Relaxed point defects in KMgP (P4/nmm)

Each is one defect in a periodic cell, named by the atoms that it adds and removes. Nearby atoms may have rearranged, and its site needn't be the most stable one. Unless it was free, the lattice is the bulk crystal's, which may come from another functional.

Li in place of one Mg atom (K16LiMg15P16, charge +1), loosely relaxed in r2SCAN:
48
Lattice="0 8.8936 -7.5664 8.8936 0 -7.5664 -8.8936 0 -7.5664" pbc="T T T"
K -1.18 7.725 -20.024
K 1.047 5.64 -17.909
P -1.225 3.453 -16.609
P -5.459 7.657 -16.629
P -1.092 7.824 -16.574
P 3.335 7.689 -16.511
Mg 0.771 3.683 -15.136
Mg -1.23 5.684 -15.137
Mg -3.307 7.76 -15.137
Mg 1.097 7.813 -15.127
Mg 5.572 7.776 -15.137
Mg 3.256 5.541 -14.969
P 1.547 1.471 -14.366
P 5.538 5.533 -13.767
P -3.37 5.547 -13.699
P 1.002 5.679 -13.664
K -5.501 7.811 -12.458
K -5.567 3.347 -12.442
K 3.352 3.282 -12.435
K -1.188 3.409 -12.364
K 3.336 7.817 -12.399
K -1.075 7.834 -12.331
K 5.515 5.528 -10.375
K 1.106 1.129 -10.264
K 5.531 1.118 -10.308
K 1.137 5.52 -10.31
K -3.357 1.061 -10.249
K -3.272 5.634 -10.249
P 3.312 3.288 -8.964
P -1.193 3.333 -8.939
P -1.078 7.81 -8.941
P -5.91 2.908 -8.344
Mg 1.246 7.806 -7.752
Mg 7.807 1.198 -7.74
Li -5.188 0.752 -7.566
Mg 3.356 1.098 -7.57
Mg 1.108 3.346 -7.571
Mg 5.535 3.357 -7.579
Mg 3.355 5.547 -7.616
Mg -1.108 5.562 -7.571
Mg -1.094 1.1 -7.525
Mg -3.353 3.209 -7.39
P 1.165 1.144 -6.177
P 5.66 1.119 -6.196
P 1.121 5.646 -6.202
P -3.204 1.02 -6.078
K -1.068 3.318 -4.831
K 1.174 1.103 -2.707

Li in place of one Mg atom (K16LiMg15P16, charge +2, atomic moments summing to 0.5 μB), relaxed in r2SCAN:
48
Lattice="0 8.8936 -7.5664 8.8936 0 -7.5664 -8.8936 0 -7.5664" pbc="T T T"
K -1.19 7.72 -20.029
K 1.026 5.678 -17.929
P -1.223 3.455 -16.614
P -5.455 7.661 -16.632
P -1.093 7.823 -16.575
P 3.333 7.694 -16.514
Mg 0.737 3.717 -15.134
Mg -1.24 5.695 -15.136
Mg -3.295 7.749 -15.137
Mg 1.088 7.822 -15.126
Mg 5.562 7.786 -15.137
Mg 3.229 5.598 -14.96
P 1.61 1.508 -14.466
P 5.513 5.509 -13.804
P -3.369 5.549 -13.698
P 1 5.679 -13.656
K -5.562 3.352 -12.463
K 3.376 3.308 -12.389
K -5.482 7.775 -12.441
K 3.327 7.83 -12.39
K -1.225 3.43 -12.343
K -1.081 7.829 -12.325
K 5.52 5.533 -10.383
K -3.32 1.041 -10.268
K 5.518 1.127 -10.316
K 1.149 5.51 -10.315
K 1.102 1.124 -10.243
K -3.267 5.645 -10.245
P 3.312 3.288 -8.962
P -1.191 3.334 -8.938
P -1.054 7.834 -8.905
P -5.948 2.843 -8.24
Mg 1.267 7.757 -7.756
Mg 7.751 1.224 -7.747
Li -5.148 0.706 -7.574
Mg 3.353 1.101 -7.57
Mg 1.11 3.345 -7.57
Mg 5.527 3.366 -7.579
Mg 3.365 5.539 -7.62
Mg -1.101 5.556 -7.571
Mg -1.085 1.089 -7.522
Mg -3.302 3.189 -7.385
P 1.164 1.144 -6.178
P 5.654 1.121 -6.192
P 1.121 5.646 -6.203
P -3.209 1.017 -6.077
K -1.057 3.306 -4.826
K 1.148 1.078 -2.751

Li in place of one Mg atom (K32LiMg31P32, charge -1), relaxed in r2SCAN:
96
Lattice="8.8936 8.8936 -7.5664 8.8936 -8.8936 -7.5664 -8.8936 8.8936 -7.5664" pbc="T T T"
K 7.793 7.787 -19.985
K 10.011 5.569 -17.867
K 5.561 10.005 -17.861
K 5.554 5.549 -17.849
P 3.335 3.393 -16.551
P 7.783 3.333 -16.523
P 12.229 3.338 -16.532
P 3.334 7.803 -16.523
P 7.781 7.783 -16.52
P 3.336 12.208 -16.523
Mg 3.335 5.554 -15.16
Li 3.335 1.114 -15.128
Mg 7.776 1.112 -15.108
Mg 12.229 1.112 -15.137
Mg 1.156 3.292 -15.134
Mg 5.514 3.292 -15.134
Mg 10.002 3.333 -15.14
Mg 7.77 5.547 -15.134
Mg 1.114 7.779 -15.128
Mg 5.556 7.779 -15.128
Mg 10.004 7.78 -15.134
Mg 3.336 10.005 -15.131
Mg 1.115 12.231 -15.128
P 1.056 1.112 -13.717
P 5.613 1.112 -13.717
P 10.025 1.112 -13.745
P 14.433 1.112 -13.746
P 1.113 5.56 -13.744
P 5.557 5.56 -13.744
P 10.007 5.558 -13.748
P 1.11 10.006 -13.735
P 5.562 10.005 -13.736
P 1.114 14.451 -13.745
K 3.336 -1.036 -12.476
K 3.334 3.258 -12.476
K 7.77 -1.107 -12.419
K 12.227 -1.112 -12.407
K -1.102 3.329 -12.419
K 7.771 3.329 -12.419
K 12.228 3.336 -12.407
K -1.122 7.787 -12.401
K 3.334 7.769 -12.413
K 7.792 7.788 -12.401
K -1.121 12.221 -12.401
K 3.335 12.241 -12.413
K 5.553 -3.326 -10.301
K 10.011 -3.344 -10.282
K 1.108 1.111 -10.3
K 5.563 1.112 -10.3
K 10.005 1.111 -10.295
K 5.553 5.549 -10.301
K -3.34 5.569 -10.283
K 1.117 5.55 -10.3
K 10.011 5.57 -10.282
K 1.1 10.005 -10.288
K 5.573 10.005 -10.288
K -3.413 10.006 -10.224
P 7.781 -5.561 -8.957
P 3.335 -1.11 -8.96
P 7.782 -1.111 -8.954
P -1.112 3.333 -8.954
P 3.336 3.334 -8.961
P 7.783 3.333 -8.954
P -5.559 7.725 -8.986
P -1.111 7.783 -8.957
P 3.335 7.779 -8.965
P 7.781 7.782 -8.957
Mg 5.562 -5.561 -7.574
Mg 3.335 -3.336 -7.571
Mg 7.794 -3.347 -7.568
Mg 5.56 -1.114 -7.568
Mg -1.112 1.112 -7.564
Mg 3.336 1.112 -7.568
Mg 7.784 1.111 -7.564
Mg -3.337 3.338 -7.561
Mg 1.111 3.337 -7.568
Mg 5.561 3.337 -7.567
Mg -5.558 5.563 -7.594
Mg -1.123 5.57 -7.568
Mg 3.335 5.56 -7.571
Mg 7.794 5.57 -7.567
Mg -7.737 7.826 -7.568
Mg -3.38 7.826 -7.569
Mg 1.109 7.785 -7.574
Mg 5.562 7.784 -7.574
Mg 7.788 -7.783 -7.542
P 5.557 -3.337 -6.181
P 1.114 1.112 -6.175
P 5.558 1.111 -6.175
P -3.336 5.557 -6.178
P 1.114 5.56 -6.181
P 5.557 5.559 -6.18
K 3.334 -1.116 -4.836
K -1.101 3.329 -4.834
K 3.335 3.34 -4.835
K 1.192 1.112 -2.657

Li in place of one Mg atom (K32LiMg31P32, atomic moments summing to 0.5 μB), relaxed in r2SCAN:
96
Lattice="8.8936 8.8936 -7.5664 8.8936 -8.8936 -7.5664 -8.8936 8.8936 -7.5664" pbc="T T T"
K 7.782 7.782 -19.976
K 5.561 5.556 -17.856
K 10.013 5.576 -17.866
K 5.568 10.006 -17.861
P 7.782 3.334 -16.52
P 12.23 3.339 -16.529
P 3.337 3.387 -16.544
P 3.336 7.8 -16.521
P 7.782 7.784 -16.518
P 3.334 12.211 -16.522
Li 3.344 1.112 -15.13
Mg 7.784 1.116 -15.116
Mg 12.228 1.112 -15.146
Mg 16.672 1.108 -15.118
Mg 1.148 3.297 -15.134
Mg 5.527 3.304 -15.134
Mg 10.007 3.339 -15.133
Mg 3.338 5.561 -15.144
Mg 7.778 5.554 -15.131
Mg 1.11 7.78 -15.133
Mg 5.562 7.783 -15.132
Mg 3.335 10.006 -15.117
Mg 1.108 12.228 -15.133
Mg 3.331 14.45 -15.144
P 1.059 1.109 -13.721
P 5.608 1.115 -13.722
P 10.023 1.114 -13.742
P 14.434 1.111 -13.744
P 1.117 5.556 -13.745
P 5.557 5.559 -13.743
P 10.007 5.561 -13.747
P 1.109 10.004 -13.736
P 5.562 10.007 -13.737
P 1.111 14.453 -13.744
K 3.334 -1.041 -12.464
K 3.333 3.262 -12.464
K 7.779 -1.112 -12.41
K 12.226 -1.118 -12.406
K -1.111 3.333 -12.411
K 7.78 3.335 -12.409
K 12.229 3.342 -12.405
K -1.129 7.788 -12.397
K 3.333 7.772 -12.406
K 7.798 7.791 -12.396
K -1.129 12.22 -12.398
K 3.334 12.238 -12.405
K 5.551 -3.32 -10.301
K 10.004 -3.337 -10.288
K 1.111 1.112 -10.296
K 5.561 1.111 -10.295
K 9.997 1.111 -10.294
K 1.119 5.545 -10.301
K 5.55 5.542 -10.302
K -3.334 5.562 -10.289
K 10.002 5.563 -10.29
K 1.103 10.005 -10.29
K 5.569 10.005 -10.291
K -3.402 10.005 -10.234
P 7.784 -5.564 -8.954
P 3.335 -1.109 -8.958
P 7.782 -1.113 -8.951
P -1.113 3.336 -8.951
P 3.334 3.333 -8.958
P 7.781 3.332 -8.951
P -5.562 7.731 -8.978
P -1.116 7.787 -8.953
P 3.332 7.779 -8.962
P 7.78 7.782 -8.956
Mg 5.56 -5.558 -7.568
Mg 3.336 -3.332 -7.57
Mg 7.789 -3.344 -7.566
Mg 1.113 -1.109 -7.566
Mg 5.558 -1.112 -7.566
Mg -1.108 1.113 -7.562
Mg 3.335 1.112 -7.566
Mg 7.778 1.11 -7.562
Mg -3.334 3.337 -7.566
Mg 1.112 3.336 -7.566
Mg 5.556 3.333 -7.566
Mg -1.12 5.567 -7.565
Mg 3.333 5.556 -7.57
Mg 7.785 5.563 -7.566
Mg -7.753 7.814 -7.568
Mg -3.374 7.82 -7.567
Mg 1.11 7.782 -7.567
Mg 5.556 7.779 -7.568
P 5.559 -3.336 -6.18
P 1.114 1.114 -6.174
P 5.557 1.111 -6.174
P -3.341 5.562 -6.178
P 1.111 5.561 -6.18
P 5.556 5.558 -6.18
K 3.333 -1.112 -4.837
K -1.096 3.328 -4.831
K 3.335 3.337 -4.837
K 1.184 1.113 -2.667
